Relaxed structures from a DFT study of the reaction O-H* + O-HfCl3* → (O)2HfCl2* + HCl (later ligand exchange; following O-H* + HfCl4 → O-HfCl3* + HCl; the grafted Hf is bonded to one O and one OH of the surface) on α-cristobalite SiO2(101) with 4.9 single silanols per nm²

They can include metastable forms and reference structures, such as a clean host or a free molecule. Learned potentials proposed many of the starting structures, and made any amorphous part.

A slab (Cl2H14HfO64Si32), relaxed in r2SCAN+rVV10 with the first 40 atoms held:
113
Lattice="12.8567 0 0 -2.0524 12.6918 0 0 0 25" pbc="T T F"
H 7.08 2.814 6
H 3.353 5.987 6
H -0.375 9.16 6
H 8.755 12.333 6
H 1.73 0.184 6.474
H 10.859 3.357 6.474
H 7.132 6.53 6.474
H 3.405 9.703 6.474
O 5.86 1.102 7.332
O 2.133 4.275 7.332
O 11.262 7.448 7.332
O 7.535 10.621 7.332
Si 6.589 2.542 7.355
Si 2.862 5.715 7.355
Si -0.866 8.888 7.355
Si 8.264 12.061 7.355
Si 2.254 0.295 7.843
O 9.267 0.518 7.774
Si 11.383 3.467 7.843
O 5.539 3.691 7.774
Si 7.656 6.64 7.843
O 1.812 6.864 7.774
Si 3.929 9.813 7.843
O 10.941 10.037 7.774
O 0 2.816 7.898
O 9.129 5.989 7.898
O 5.402 9.162 7.898
O 1.675 12.335 7.898
Si 5.232 0.017 8.345
O 2.383 1.84 8.29
Si 1.505 3.19 8.345
O 11.512 5.013 8.29
Si 10.634 6.363 8.345
O 7.785 8.186 8.29
Si 6.907 9.536 8.345
O 4.058 11.358 8.29
O 7.806 2.577 8.414
O 4.078 5.75 8.414
O 0.351 8.923 8.414
O 9.481 12.096 8.414
Si 9.102 1.719 8.846
O 10.409 2.671 8.864
Si 5.379 4.893 8.854
O 6.681 5.848 8.864
Si 1.65 8.067 8.859
O 2.955 9.019 8.864
Si 10.775 11.239 8.852
O -0.772 12.187 8.866
O 5.293 0.626 9.836
O 1.54 3.79 9.844
O 10.667 7.001 9.825
O 6.927 10.176 9.823
O 8.869 1.141 10.331
O 5.195 4.324 10.355
O 1.454 7.534 10.374
O 10.527 10.696 10.353
O 9.242 5.296 11.219
O 5.499 8.478 11.227
O 1.76 11.642 11.222
Si 4.619 0.357 11.27
O 0.074 2.124 11.263
Si 0.89 3.525 11.294
Si 10.008 6.723 11.266
Si 6.266 9.905 11.265
O 3.604 1.576 11.577
O -0.11 4.745 11.632
O 8.976 7.912 11.617
O 5.235 11.096 11.616
Si 9.377 1.321 11.853
Si 5.682 4.517 11.889
Si 1.924 7.711 11.917
Si 11.026 10.844 11.883
O 10.84 0.656 12.01
O -0.354 10.212 12.012
O 7.16 3.915 12.115
O 3.404 7.113 12.129
O 9.536 2.88 12.252
O 5.769 6.077 12.296
Si 1.163 10.639 12.348
O 5.734 0.335 12.444
Si 12.355 1.082 12.362
O 2.047 3.498 12.428
Si 8.712 4.265 12.361
O 11.171 6.732 12.389
Si 4.954 7.467 12.379
O 2.008 9.266 12.368
O 7.435 9.918 12.381
O -1.7 12.395 12.352
O 8.327 0.568 12.816
Si 3.403 2.677 12.751
O 4.644 3.705 12.827
Si -0.366 5.875 12.765
Si 8.736 9.04 12.757
O 10.014 10.031 12.844
Si 5.049 12.207 12.787
O 0.893 6.885 12.851
O 12.499 1.847 13.791
O 8.935 4.956 13.821
O 5.148 8.18 13.831
O 1.248 11.417 13.773
O 3.25 1.863 14.148
H 9.833 4.906 14.175
O -0.715 5.153 14.181
H 6.049 8.195 14.183
O 8.376 8.327 14.174
O 4.931 11.514 14.238
H -0.353 4.27 14.319
H 8.722 7.442 14.33
H 4.764 10.567 14.282
H 12.642 1.309 14.58
Hf 3.151 0.162 15.036
Cl -1.01 12.672 16.055
Cl 4.779 0.021 16.672
